Relaxed surfaces of ScRuSi (P-62m)

Miller indices refer to the conventional cell with roughly a = 6.9 Å, c = 3.4 Å. A slab's termination, or an adsorbate's site, needn't be the most stable one. Unless it was free, the lattice is the bulk crystal's, which may come from another functional.

A (20-21) slab with Sc10Si4 beyond the crystal's formula (Ru28Sc38Si32), relaxed in r2SCAN+rVV10:
98
Lattice="6.8807 0 0 0 17.9189 0 0 0 29.592" pbc="T T F"
Sc 2.481 15.741 7.754
Sc 2.412 10.369 8.629
Si 0.029 16.393 8.745
Sc 5.329 0.627 8.849
Sc 6.224 13.83 9.247
Si 3.475 13.792 9.261
Ru 4.337 16.148 9.387
Sc 1.877 4.553 9.477
Si 6.879 11.185 9.49
Ru 4.358 11.596 9.491
Sc 2.05 0.11 9.749
Si 3.56 2.482 9.656
Sc 5.49 8.982 9.749
Ru 1.771 15.201 10.362
Sc 5.702 3.537 10.945
Si 3.394 9.938 11.045
Sc 2.008 12.318 11.022
Si 6.787 1.085 11.098
Si 0.026 7.42 11.427
Sc 2.76 7.392 11.391
Ru 0.882 9.675 11.438
Ru 4.302 0.745 11.452
Ru 4.334 14.164 11.517
Sc 6.223 16.409 11.475
Ru 0.927 5.223 11.602
Si 3.445 16.415 11.563
Si 3.411 4.793 11.722
Sc 2.003 2.53 11.923
Sc 5.509 11.528 11.894
Si 0.002 13.886 11.861
Ru 5.172 8.739 12.542
Ru 1.689 17.696 12.59
Sc 5.452 5.907 13.121
Si 6.849 3.607 13.333
Si 3.447 12.572 13.327
Sc 2.039 14.853 13.305
Ru 4.311 3.243 13.635
Si 3.437 1.022 13.713
Sc 6.179 1.029 13.688
Ru 0.883 7.739 13.67
Si 0.012 9.984 13.677
Sc 2.755 9.981 13.675
Ru 0.876 12.225 13.674
Ru 4.302 16.707 13.758
Si 3.44 7.408 13.982
Sc 2.079 5.101 14.095
Si 6.859 16.395 14.14
Sc 5.501 14.073 14.159
Ru 1.689 2.282 14.796
Ru 5.158 11.241 14.796
Sc 5.501 8.41 15.433
Si 6.859 6.088 15.452
Sc 2.079 17.382 15.497
Si 3.44 15.075 15.61
Ru 4.302 5.776 15.834
Si 3.437 3.542 15.879
Sc 6.179 3.535 15.904
Ru 0.876 10.258 15.918
Si 0.012 12.499 15.915
Sc 2.755 12.501 15.917
Ru 0.883 14.744 15.922
Ru 4.311 1.321 15.957
Si 6.849 0.957 16.259
Sc 2.039 7.63 16.287
Si 3.447 9.911 16.265
Sc 5.452 16.576 16.471
Ru 1.689 4.787 17.002
Ru 5.172 13.743 17.05
Sc 2.003 2.034 17.669
Si 0.002 8.597 17.731
Sc 5.509 10.955 17.698
Si 3.411 17.689 17.87
Si 3.445 6.068 18.029
Ru 0.927 17.26 17.99
Ru 4.302 3.819 18.14
Sc 6.223 6.074 18.117
Ru 4.334 8.319 18.075
Ru 0.882 12.808 18.154
Si 0.026 15.063 18.165
Sc 2.76 15.091 18.201
Si 6.787 3.479 18.494
Si 3.394 12.545 18.547
Sc 5.702 1.027 18.647
Sc 2.008 10.165 18.57
Ru 1.771 7.282 19.23
Sc 2.05 4.454 19.843
Sc 5.49 13.501 19.843
Si 3.56 2.082 19.936
Sc 1.877 0.012 20.115
Ru 4.358 10.887 20.101
Si 6.879 11.298 20.102
Ru 4.337 6.335 20.205
Si 3.475 8.691 20.331
Sc 6.224 8.653 20.345
Sc 5.329 3.937 20.743
Si 0.029 6.09 20.847
Sc 2.412 12.114 20.963
Sc 2.481 6.742 21.838

A (20-21) slab with Sc3Si beyond the crystal's formula (Ru14Sc17Si15), relaxed in r2SCAN+rVV10:
46
Lattice="6.8807 0 0 3.4404 8.9594 0 0 0 27.3671" pbc="T T F"
Sc 5.88 6.797 7.692
Si 3.42 7.454 8.693
Sc 5.481 0.811 8.799
Sc 2.749 4.927 9.198
Si 6.885 4.886 9.203
Ru 7.748 7.203 9.333
Si 3.313 2.335 9.545
Ru 7.771 2.733 9.534
Sc 2.026 0.022 9.723
Ru 5.186 6.238 10.348
Sc 5.442 3.402 10.937
Si 6.844 1.115 11.084
Ru 4.315 0.736 11.405
Sc 9.645 7.466 11.423
Ru 7.764 5.188 11.476
Si 6.879 7.449 11.529
Si 3.428 4.925 11.809
Sc 2.041 2.61 11.91
Ru 5.123 8.744 12.562
Si 6.844 3.598 13.306
Sc 5.467 5.892 13.259
Si 3.427 1.033 13.684
Sc 6.171 1.033 13.684
Ru 4.295 3.27 13.65
Ru 7.735 7.755 13.717
Sc 2.027 5.133 14.108
Si 3.404 7.427 14.061
Ru 1.683 2.282 14.805
Sc 5.481 8.415 15.457
Si 6.869 6.101 15.558
Si 3.439 3.577 15.838
Sc 6.204 3.56 15.944
Ru 4.324 5.837 15.891
Ru 4.315 1.33 15.962
Si 6.844 0.951 16.283
Sc 8.883 7.624 16.43
Ru 8.626 4.787 17.019
Sc 2.026 2.044 17.644
Ru 4.33 8.292 17.833
Si 6.753 8.69 17.822
Ru 4.308 3.822 18.035
Si 3.445 6.139 18.164
Sc 6.189 6.098 18.169
Sc 5.481 1.255 18.568
Si 6.86 3.571 18.674
Sc 2.44 4.228 19.675

A (20-21) slab with Sc8Si4 beyond the crystal's formula (Ru26Sc34Si30), relaxed in r2SCAN+rVV10:
90
Lattice="6.8807 0 0 0 17.9189 0 0 0 27.3671" pbc="T T F"
Sc 5.916 6.806 7.71
Sc 2.421 15.644 7.734
Si 3.473 7.426 8.738
Si 6.839 16.349 8.669
Sc 5.506 0.818 8.796
Sc 1.908 9.561 8.793
Sc 2.741 4.907 9.207
Si 6.867 4.865 9.225
Sc 6.217 13.812 9.222
Ru 0.878 7.178 9.372
Si 3.52 13.926 9.36
Ru 4.332 16.195 9.356
Si 3.307 2.318 9.526
Ru 0.886 2.719 9.514
Si 0.055 11.255 9.5
Sc 2.009 0.012 9.689
Sc 5.473 9.03 9.735
Ru 5.192 6.25 10.358
Ru 1.735 15.204 10.373
Sc 5.426 3.38 10.948
Sc 2.019 12.329 10.964
Si 6.849 1.124 11.098
Si 3.359 10.02 11.103
Ru 4.312 0.745 11.401
Sc 6.197 16.437 11.428
Ru 0.878 5.179 11.489
Sc 2.757 7.452 11.46
Ru 0.853 9.673 11.452
Si 3.422 16.454 11.537
Si 6.874 7.449 11.561
Ru 4.325 14.236 11.552
Si 3.433 4.926 11.816
Sc 5.468 11.571 11.773
Si 6.868 13.892 11.826
Sc 2.044 2.612 11.901
Ru 5.102 8.719 12.589
Ru 1.673 17.711 12.569
Si 6.843 3.591 13.303
Sc 5.472 5.889 13.255
Si 3.432 12.55 13.263
Sc 2.033 14.86 13.263
Ru 4.298 3.271 13.648
Ru 0.844 12.223 13.597
Si 3.427 1.033 13.684
Sc 6.163 1.033 13.684
Sc 2.7 9.992 13.684
Si 6.808 9.992 13.684
Ru 4.298 16.714 13.719
Ru 0.844 7.762 13.77
Sc 2.033 5.125 14.104
Si 3.432 7.435 14.104
Sc 5.472 14.096 14.112
Si 6.843 16.393 14.064
Ru 1.673 2.274 14.798
Ru 5.102 11.266 14.778
Si 6.868 6.093 15.541
Sc 2.044 17.373 15.466
Sc 5.468 8.414 15.594
Si 3.433 15.059 15.551
Si 3.422 3.531 15.83
Ru 4.325 5.749 15.815
Si 6.874 12.536 15.806
Sc 6.197 3.548 15.939
Ru 0.853 10.312 15.915
Sc 2.757 12.533 15.907
Ru 0.878 14.805 15.878
Ru 4.312 1.321 15.966
Si 6.849 0.942 16.269
Si 3.359 9.965 16.264
Sc 2.019 7.656 16.403
Sc 5.426 16.605 16.419
Ru 1.735 4.78 16.994
Ru 5.192 13.734 17.009
Sc 5.473 10.954 17.632
Sc 2.009 2.054 17.678
Si 3.307 17.667 17.841
Si 0.055 8.73 17.867
Ru 0.886 17.266 17.853
Ru 4.332 3.79 18.011
Si 3.52 6.059 18.007
Ru 0.878 12.807 17.995
Sc 6.217 6.173 18.145
Si 6.867 15.12 18.142
Sc 2.741 15.078 18.16
Sc 5.506 1.248 18.571
Sc 1.908 10.424 18.574
Si 3.473 12.559 18.629
Si 6.839 3.636 18.698
Sc 2.421 4.34 19.633
Sc 5.916 13.178 19.657

A (20-21) slab with Sc5Si3 beyond the crystal's formula (Ru12Sc17Si15), relaxed in r2SCAN+rVV10:
44
Lattice="6.8807 0 0 3.4404 8.9594 0 0 0 27.3671" pbc="T T F"
Sc 5.886 6.679 7.749
Si 3.441 7.371 8.715
Sc 5.367 0.616 8.8
Sc 2.76 4.843 9.233
Si 6.94 4.93 9.377
Ru 7.771 7.206 9.386
Si 3.483 2.289 9.49
Sc 2.023 0.06 9.692
Ru 5.181 6.254 10.382
Sc 5.445 3.354 10.976
Si 6.814 1.067 11.107
Ru 4.295 0.723 11.444
Sc 9.633 7.466 11.462
Ru 7.766 5.27 11.563
Si 6.86 7.491 11.563
Sc 2.034 2.613 11.777
Si 3.433 4.935 11.831
Ru 5.098 8.729 12.591
Si 6.872 3.594 13.269
Sc 5.481 5.902 13.256
Ru 4.29 3.267 13.604
Si 3.378 1.033 13.684
Sc 6.139 1.033 13.684
Ru 7.731 7.758 13.763
Sc 2.041 5.124 14.111
Si 3.431 7.431 14.098
Ru 1.658 2.297 14.776
Si 6.873 6.091 15.537
Sc 5.474 8.412 15.59
Si 3.419 3.534 15.804
Ru 4.325 5.756 15.804
Ru 4.295 1.343 15.923
Sc 6.192 3.559 15.905
Si 6.814 0.999 16.26
Sc 8.886 7.672 16.391
Ru 8.621 4.771 16.985
Sc 2.023 2.006 17.675
Si 6.924 8.736 17.877
Ru 4.331 3.819 17.982
Si 3.5 6.096 17.99
Sc 6.2 6.182 18.134
Sc 5.367 1.45 18.568
Si 6.882 3.654 18.653
Sc 2.445 4.347 19.618

A (20-21) slab with RuSc6 beyond the crystal's formula (Ru15Sc20Si14), relaxed in r2SCAN+rVV10:
49
Lattice="6.8807 0 0 3.4404 8.9594 0 0 0 29.592" pbc="T T F"
Sc 5.905 6.049 8.119
Si 3.41 7.277 8.763
Sc 5.311 0.528 8.935
Sc 2.273 4.846 9.38
Ru 7.794 7.168 9.399
Sc 5.478 8.882 9.72
Ru 5.132 6.197 10.427
Sc 5.705 3.508 10.832
Si 6.829 1.058 11.092
Ru 4.294 0.707 11.436
Ru 7.789 5.188 11.534
Sc 9.669 7.417 11.484
Si 6.887 7.427 11.576
Sc 2.093 2.519 11.826
Si 3.474 4.807 11.783
Ru 5.142 8.735 12.584
Si 6.903 3.552 13.266
Sc 5.471 5.851 13.253
Ru 4.318 3.25 13.629
Si 3.439 1.032 13.71
Sc 6.178 1.024 13.706
Ru 7.751 7.766 13.754
Sc 2.067 5.11 14.075
Si 3.453 7.445 14.094
Ru 1.695 2.282 14.796
Si 6.893 6.079 15.498
Sc 5.508 8.413 15.517
Ru 4.311 5.757 15.838
Si 3.439 3.532 15.882
Sc 6.178 3.54 15.886
Ru 4.318 1.314 15.963
Si 6.903 1.012 16.326
Sc 8.912 7.673 16.339
Ru 8.582 4.788 17.008
Sc 2.093 2.045 17.766
Si 6.914 8.716 17.81
Si 3.447 6.097 18.016
Sc 6.228 6.106 18.108
Ru 4.349 8.335 18.058
Ru 4.294 3.857 18.156
Si 6.829 3.506 18.5
Sc 5.705 1.056 18.76
Ru 8.572 7.326 19.165
Sc 2.038 4.642 19.872
Ru 4.353 6.355 20.193
Sc 5.713 8.678 20.212
Sc 5.311 4.036 20.657
Si 6.85 6.246 20.829
Sc 9.345 7.475 21.473

A (20-21) slab with Sc6 beyond the crystal's formula (Ru30Sc36Si30), relaxed in r2SCAN+rVV10:
96
Lattice="6.8807 0 0 0 17.9189 0 0 0 28.2495" pbc="T T F"
Sc 2.345 0.038 7.788
Sc 5.494 3.852 8.145
Sc 2.404 13.246 8.092
Ru 5.077 1.186 8.881
Si 6.848 13.883 9.061
Sc 5.708 16.349 9.134
Si 3.261 5.016 9.167
Sc 2.091 7.398 9.23
Si 3.436 11.337 9.618
Sc 6.194 11.371 9.609
Si 0.142 2.405 9.652
Sc 2.858 2.438 9.748
Ru 4.316 13.651 9.713
Ru 1.002 0.216 9.801
Ru 0.831 4.687 9.768
Si 6.732 8.751 9.937
Ru 4.315 9.175 9.956
Sc 5.466 6.41 10.08
Sc 2.028 15.47 10.103
Si 3.519 17.749 10.118
Ru 1.752 12.694 10.748
Ru 5.142 3.691 10.815
Sc 1.985 9.841 11.36
Sc 5.543 0.936 11.507
Si 3.428 7.548 11.523
Si 0.01 16.528 11.551
Ru 0.869 7.198 11.842
Sc 6.22 13.947 11.784
Sc 2.727 4.957 11.903
Ru 4.326 11.655 11.876
Si 3.462 13.933 11.899
Ru 4.331 16.186 11.852
Ru 0.857 2.732 11.981
Si 6.854 4.969 11.953
Si 6.869 11.416 12.234
Si 3.429 2.408 12.347
Sc 5.5 9.066 12.321
Sc 2.052 0.106 12.4
Ru 5.115 6.249 13.017
Ru 1.727 15.195 12.981
Sc 2.058 12.352 13.626
Sc 5.482 3.411 13.735
Si 3.412 10.042 13.71
Si 0.004 1.126 13.841
Sc 2.721 7.494 14.125
Si 6.873 7.494 14.125
Ru 0.853 9.736 14.086
Ru 4.327 14.208 14.099
Si 3.469 16.454 14.125
Sc 6.22 16.454 14.125
Ru 4.327 0.78 14.15
Ru 0.853 5.253 14.163
Si 0.004 13.862 14.409
Si 3.412 4.946 14.539
Sc 5.482 11.578 14.515
Sc 2.058 2.637 14.624
Ru 5.115 8.74 15.233
Ru 1.727 17.712 15.268
Sc 2.052 14.883 15.849
Sc 5.5 5.923 15.929
Si 3.429 12.581 15.903
Si 6.869 3.573 16.015
Sc 2.727 10.031 16.346
Si 6.854 10.02 16.297
Ru 0.857 12.257 16.269
Si 3.462 1.055 16.351
Ru 4.326 3.334 16.374
Ru 0.869 7.79 16.408
Ru 4.331 16.722 16.397
Sc 6.22 1.041 16.466
Si 3.428 7.441 16.727
Sc 5.543 14.053 16.742
Si 0.01 16.379 16.698
Sc 1.985 5.148 16.889
Ru 5.142 11.298 17.435
Ru 1.752 2.295 17.502
Si 3.519 15.159 18.132
Sc 2.028 17.438 18.147
Sc 5.466 8.579 18.169
Ru 4.315 5.813 18.293
Si 6.732 6.237 18.312
Ru 1.002 14.773 18.448
Ru 4.316 1.337 18.537
Ru 0.831 10.302 18.481
Sc 2.858 12.551 18.501
Sc 6.194 3.618 18.641
Si 3.436 3.652 18.631
Si 0.142 12.584 18.597
Sc 2.091 7.591 19.02
Si 3.261 9.972 19.083
Sc 5.708 16.559 19.116
Si 6.848 1.106 19.188
Ru 5.077 13.803 19.369
Sc 5.494 11.137 20.104
Sc 2.404 1.743 20.157
Sc 2.345 14.951 20.461

A (20-21) slab with Sc4Si2 beyond the crystal's formula (Ru28Sc32Si30), relaxed in r2SCAN+rVV10:
90
Lattice="6.8807 0 0 0 17.9189 0 0 0 27.3671" pbc="T T F"
Sc 2.45 15.738 7.683
Sc 2.289 9.992 8.727
Si 6.858 16.4 8.669
Sc 5.419 0.773 8.805
Si 3.364 7.539 8.914
Si 6.798 5.055 9.216
Si 3.456 13.802 9.189
Sc 6.211 13.851 9.173
Sc 2.718 4.954 9.283
Ru 4.315 16.145 9.315
Ru 1.004 7.186 9.417
Si 3.269 2.341 9.539
Ru 0.851 2.851 9.527
Si 6.807 11.202 9.451
Ru 4.365 11.642 9.507
Sc 5.566 8.874 9.609
Sc 2.012 0.017 9.715
Ru 1.754 15.175 10.311
Ru 5.114 6.251 10.422
Sc 5.44 3.424 10.924
Sc 2.01 12.299 10.936
Si 6.836 1.138 11.068
Si 3.483 9.976 11.061
Ru 4.299 0.735 11.391
Ru 0.904 9.691 11.413
Ru 4.328 14.136 11.444
Sc 6.211 16.427 11.401
Ru 0.86 5.186 11.525
Sc 2.703 7.45 11.534
Si 6.86 7.455 11.535
Si 3.44 16.396 11.505
Si 6.879 13.886 11.778
Sc 2.033 2.615 11.917
Si 3.437 4.921 11.868
Sc 5.535 11.538 11.86
Ru 5.139 8.739 12.579
Ru 1.687 17.704 12.552
Sc 2.017 14.85 13.225
Si 6.84 3.585 13.313
Sc 5.484 5.894 13.296
Si 3.442 12.568 13.259
Ru 0.866 12.23 13.632
Si 3.429 1.033 13.684
Sc 6.169 1.033 13.684
Ru 4.293 3.273 13.672
Ru 0.866 7.755 13.735
Si 0.011 9.992 13.684
Sc 2.762 9.992 13.684
Ru 4.293 16.712 13.695
Sc 2.017 5.135 14.142
Si 3.442 7.417 14.108
Sc 5.484 14.091 14.071
Si 6.84 16.4 14.054
Ru 1.687 2.28 14.815
Ru 5.139 11.245 14.789
Sc 5.535 8.447 15.507
Si 3.437 15.063 15.499
Sc 2.033 17.37 15.45
Si 6.879 6.099 15.589
Sc 2.703 12.535 15.834
Si 6.86 12.53 15.832
Ru 0.86 14.799 15.842
Si 3.44 3.589 15.862
Ru 4.328 5.849 15.923
Ru 4.299 1.331 15.976
Sc 6.211 3.558 15.966
Ru 0.904 10.293 15.954
Si 6.836 0.928 16.299
Si 3.483 10.009 16.306
Sc 2.01 7.686 16.431
Sc 5.44 16.561 16.443
Ru 5.114 13.734 16.945
Ru 1.754 4.81 17.056
Sc 2.012 2.049 17.652
Sc 5.566 11.111 17.758
Ru 0.851 17.134 17.84
Si 3.269 17.644 17.828
Ru 4.365 8.343 17.86
Si 6.807 8.783 17.916
Ru 1.004 12.798 17.95
Ru 4.315 3.84 18.052
Sc 2.718 15.031 18.084
Sc 6.211 6.134 18.194
Si 3.456 6.183 18.178
Si 6.798 14.93 18.152
Si 3.364 12.445 18.453
Sc 5.419 1.293 18.562
Sc 2.289 9.993 18.64
Si 6.858 3.584 18.698
Sc 2.45 4.247 19.684

A (20-21) slab with ScSi beyond the crystal's formula (Ru14Sc15Si15), relaxed in r2SCAN+rVV10:
44
Lattice="6.8807 0 0 3.4404 8.9594 0 0 0 24.6821" pbc="T T F"
Sc 9.071 7.406 7.429
Si 3.373 5.003 7.534
Sc 2.739 2.415 7.907
Si 6.818 2.506 7.861
Ru 7.885 4.668 8.048
Si 6.745 8.718 8.128
Ru 0.88 0.29 8.164
Sc 5.546 6.366 8.262
Ru 5.131 3.725 9.038
Sc 5.457 0.865 9.581
Si 3.482 7.507 9.712
Ru 7.772 7.19 10.049
Ru 7.753 2.675 10.15
Si 6.865 4.943 10.164
Sc 2.715 4.957 10.155
Sc 2.081 0.09 10.538
Si 3.452 2.422 10.488
Ru 5.149 6.242 11.221
Si 6.876 1.096 11.933
Sc 5.477 3.395 11.921
Ru 4.306 0.778 12.317
Si 6.897 7.494 12.341
Sc 9.646 7.494 12.341
Ru 7.747 5.251 12.365
Si 3.436 4.933 12.75
Sc 2.037 2.634 12.761
Ru 5.149 8.747 13.461
Sc 5.521 5.939 14.144
Si 6.893 3.607 14.194
Si 3.425 1.086 14.518
Sc 6.155 1.073 14.527
Ru 4.313 3.355 14.532
Ru 7.772 7.799 14.633
Si 3.482 7.482 14.97
Sc 2.017 5.164 15.101
Ru 1.69 2.304 15.644
Sc 5.546 8.623 16.42
Ru 4.32 5.739 16.518
Ru 4.445 1.362 16.634
Si 6.745 6.27 16.554
Si 3.377 3.523 16.821
Sc 6.179 3.614 16.775
Si 6.813 1.026 17.148
Sc 9.071 7.583 17.253

A (20-21) slab with Sc4Si4 beyond the crystal's formula (Ru26Sc30Si30), relaxed in r2SCAN+rVV10:
86
Lattice="6.8807 0 0 0 17.9189 0 0 0 24.6821" pbc="T T F"
Sc 2.186 7.389 7.434
Si 3.38 4.972 7.51
Sc 5.484 16.061 7.482
Si 0.023 13.891 7.612
Sc 2.715 2.356 7.908
Si 6.822 2.757 7.943
Sc 6.173 11.354 7.927
Si 3.382 11.483 7.878
Ru 1.016 4.812 8.063
Si 6.754 8.727 8.126
Ru 4.455 13.651 8.102
Si 3.523 17.679 8.115
Sc 5.512 6.409 8.249
Ru 4.321 9.27 8.172
Sc 2.129 15.391 8.287
Ru 5.079 3.78 9.063
Ru 1.707 12.696 9.068
Sc 5.526 0.877 9.529
Sc 2.01 9.841 9.58
Si 3.474 7.548 9.726
Si 6.869 16.426 9.759
Sc 2.721 4.991 10.149
Ru 0.893 7.221 10.055
Ru 4.329 16.13 10.11
Ru 0.871 2.788 10.174
Si 6.846 5.009 10.172
Ru 4.317 11.635 10.179
Si 3.423 13.905 10.213
Sc 6.156 13.9 10.226
Sc 2.081 0.068 10.414
Si 3.444 2.404 10.45
Sc 5.528 9.063 10.542
Si 0.019 11.381 10.511
Ru 5.126 6.263 11.23
Ru 1.691 15.179 11.267
Si 0.021 1.073 11.84
Sc 5.474 3.395 11.906
Si 3.431 10.046 11.932
Sc 2.037 12.353 11.95
Ru 4.302 0.777 12.244
Si 0.014 7.494 12.341
Sc 2.747 7.494 12.341
Ru 0.869 9.732 12.315
Si 3.412 16.454 12.341
Sc 6.174 16.454 12.341
Ru 0.869 5.257 12.367
Ru 4.302 14.212 12.438
Sc 2.037 2.636 12.732
Si 3.431 4.943 12.75
Sc 5.474 11.594 12.776
Si 0.021 13.916 12.842
Ru 1.691 17.728 13.415
Ru 5.126 8.726 13.452
Sc 5.528 5.925 14.14
Si 0.019 3.608 14.171
Si 3.444 12.585 14.232
Sc 2.081 14.921 14.268
Si 3.423 1.083 14.469
Sc 6.156 1.088 14.457
Ru 4.317 3.354 14.503
Sc 2.721 9.997 14.533
Si 6.846 9.98 14.51
Ru 0.871 12.2 14.508
Ru 0.893 7.767 14.627
Ru 4.329 16.778 14.572
Si 6.869 16.481 14.923
Si 3.474 7.441 14.956
Sc 2.01 5.148 15.102
Sc 5.526 14.111 15.153
Ru 1.707 2.293 15.614
Ru 5.079 11.208 15.619
Sc 5.512 8.579 16.433
Sc 2.129 17.517 16.395
Ru 4.321 5.719 16.51
Ru 4.455 1.337 16.58
Si 6.754 6.262 16.556
Ru 1.016 10.176 16.619
Si 3.523 15.229 16.567
Si 6.822 12.232 16.739
Si 3.382 3.505 16.804
Sc 6.173 3.635 16.755
Sc 2.715 12.632 16.774
Si 0.023 1.097 17.07
Sc 2.186 7.599 17.249
Si 3.38 10.016 17.172
Sc 5.484 16.847 17.2

A (20-21) slab with Sc3Si3 beyond the crystal's formula (Ru12Sc15Si15), relaxed in r2SCAN+rVV10:
42
Lattice="6.8807 0 0 3.4404 8.9594 0 0 0 24.6821" pbc="T T F"
Sc 8.947 7.128 7.487
Si 3.448 4.906 7.568
Sc 2.692 2.333 7.938
Si 6.816 2.743 7.965
Ru 7.904 4.801 8.108
Si 6.962 8.722 8.113
Sc 5.537 6.461 8.267
Ru 5.1 3.783 9.096
Sc 5.51 0.885 9.546
Si 3.428 7.506 9.778
Ru 7.772 7.195 10.105
Ru 7.756 2.781 10.203
Sc 2.726 4.971 10.211
Si 6.846 5.004 10.221
Sc 2.089 0.085 10.417
Si 3.451 2.408 10.479
Ru 5.112 6.239 11.273
Si 6.898 1.065 11.847
Sc 5.476 3.392 11.934
Ru 4.308 0.768 12.246
Si 6.857 7.494 12.341
Sc 9.599 7.494 12.341
Ru 7.748 5.261 12.436
Sc 2.035 2.637 12.748
Si 3.458 4.964 12.835
Ru 5.112 8.75 13.409
Si 6.892 3.621 14.203
Sc 5.529 5.945 14.265
Si 3.406 1.026 14.461
Sc 6.166 1.058 14.472
Ru 4.316 3.248 14.479
Ru 7.772 7.793 14.577
Si 3.428 7.482 14.904
Sc 2.07 5.144 15.137
Ru 1.659 2.246 15.586
Sc 5.537 8.528 16.415
Ru 4.464 1.228 16.574
Si 6.962 6.266 16.569
Si 3.376 3.286 16.717
Sc 6.133 3.696 16.744
Si 6.888 1.124 17.115
Sc 8.947 7.861 17.195

A (20-21) slab with RuSc4 beyond the crystal's formula (Ru13Sc16Si12), relaxed in r2SCAN+rVV10:
41
Lattice="6.8807 0 0 3.4404 8.9594 0 0 0 26.0246" pbc="T T F"
Sc 2.393 0.147 7.741
Sc 5.498 3.918 8.112
Ru 5.036 1.198 8.835
Sc 9.195 7.514 9.055
Si 3.254 5.035 9.193
Si 7.008 2.413 9.592
Sc 2.856 2.451 9.738
Ru 7.71 4.69 9.709
Ru 1.014 0.234 9.777
Sc 5.472 6.453 10.03
Si 6.943 8.747 10.067
Ru 5.15 3.716 10.777
Sc 5.522 0.93 11.435
Si 3.452 7.534 11.507
Ru 7.75 2.741 11.918
Sc 2.752 4.98 11.897
Si 6.891 5.002 11.902
Ru 7.754 7.241 11.863
Si 3.442 2.439 12.332
Sc 2.07 0.094 12.357
Ru 5.145 6.245 13.012
Si 6.882 1.092 13.693
Sc 5.51 3.437 13.667
Ru 4.309 0.79 14.107
Si 6.891 7.488 14.123
Sc 9.632 7.51 14.128
Ru 7.754 5.25 14.162
Si 3.452 4.956 14.518
Sc 2.082 2.601 14.589
Ru 5.15 8.774 15.247
Si 6.943 3.743 15.957
Sc 5.472 6.037 15.995
Ru 4.454 3.297 16.247
Sc 6.296 1.081 16.287
Ru 7.71 7.801 16.315
Si 3.568 1.118 16.433
Si 3.254 7.455 16.831
Sc 2.315 4.976 16.969
Ru 1.596 2.333 17.19
Sc 5.498 8.572 17.913
Sc 5.833 3.384 18.283

A (20-21) slab with RuSc2 beyond the crystal's formula (Ru16Sc17Si15), relaxed in r2SCAN+rVV10:
48
Lattice="6.8807 0 0 3.4404 8.9594 0 0 0 27.3671" pbc="T T F"
Sc 5.626 6.428 7.686
Ru 5.121 3.728 8.491
Si 3.301 7.472 8.644
Sc 5.641 0.953 8.716
Sc 2.846 4.937 9.209
Si 7.033 4.901 9.23
Ru 7.715 7.182 9.296
Si 3.361 2.306 9.401
Ru 7.804 2.679 9.478
Sc 5.452 8.939 9.632
Ru 5.139 6.199 10.358
Sc 5.46 3.406 11.017
Si 6.879 1.115 11.109
Ru 4.296 0.764 11.375
Sc 9.613 7.478 11.395
Ru 7.747 5.22 11.51
Si 6.868 7.476 11.475
Sc 2.057 2.602 11.886
Si 3.404 4.955 11.878
Ru 5.126 8.741 12.547
Sc 5.484 5.902 13.23
Si 6.864 3.585 13.335
Si 3.436 1.033 13.684
Sc 6.164 1.033 13.684
Ru 4.29 3.274 13.687
Ru 7.73 7.751 13.68
Si 3.424 7.441 14.032
Sc 2.044 5.124 14.137
Ru 1.686 2.285 14.82
Si 6.845 6.071 15.489
Sc 5.497 8.423 15.481
Si 3.428 3.55 15.892
Ru 4.306 5.806 15.857
Ru 4.296 1.302 15.992
Sc 6.173 3.548 15.972
Si 6.879 0.951 16.258
Sc 8.9 7.62 16.35
Ru 8.58 4.826 17.009
Sc 2.011 2.087 17.736
Ru 4.363 8.346 17.889
Si 6.801 8.719 17.966
Ru 4.275 3.843 18.071
Si 3.592 6.124 18.137
Sc 6.286 6.088 18.158
Sc 5.641 1.113 18.651
Si 6.741 3.554 18.723
Ru 8.562 7.298 18.876
Sc 2.186 4.597 19.681

A (20-21) slab with Sc3Si5 beyond the crystal's formula (Ru12Sc15Si17), relaxed in r2SCAN+rVV10:
44
Lattice="6.8807 0 0 3.4404 8.9594 0 0 0 24.6821" pbc="T T F"
Sc 8.976 7.059 7.426
Si 3.402 4.775 7.47
Si 4.281 8.858 7.83
Sc 2.803 2.248 7.925
Si 6.945 2.392 8.023
Ru 7.891 4.568 8.054
Si 6.788 8.596 8.089
Sc 5.495 6.253 8.157
Ru 5.152 3.599 9.025
Sc 5.416 0.804 9.65
Si 3.458 7.49 9.748
Ru 7.742 7.147 10.036
Sc 2.737 4.944 10.111
Si 6.843 4.945 10.136
Ru 7.767 2.758 10.267
Sc 2.071 0.07 10.52
Si 3.422 2.384 10.504
Ru 5.155 6.236 11.217
Si 6.887 1.083 11.925
Sc 5.484 3.399 11.889
Ru 4.305 0.782 12.322
Si 6.904 7.494 12.341
Sc 9.635 7.494 12.341
Ru 7.746 5.247 12.36
Sc 2.043 2.63 12.794
Si 3.447 4.946 12.757
Ru 5.155 8.753 13.466
Si 6.863 3.645 14.178
Sc 5.511 5.959 14.162
Ru 4.327 3.271 14.416
Si 3.402 1.084 14.546
Sc 6.178 1.085 14.572
Ru 7.742 7.841 14.646
Si 3.458 7.499 14.934
Sc 8.857 5.225 15.032
Ru 1.712 2.43 15.657
Sc 5.495 8.736 16.525
Ru 4.451 1.461 16.628
Si 6.788 6.393 16.593
Si 3.505 3.637 16.659
Sc 6.243 3.781 16.757
Si 4.281 6.131 16.852
Si 6.843 1.254 17.212
Sc 8.976 7.93 17.257
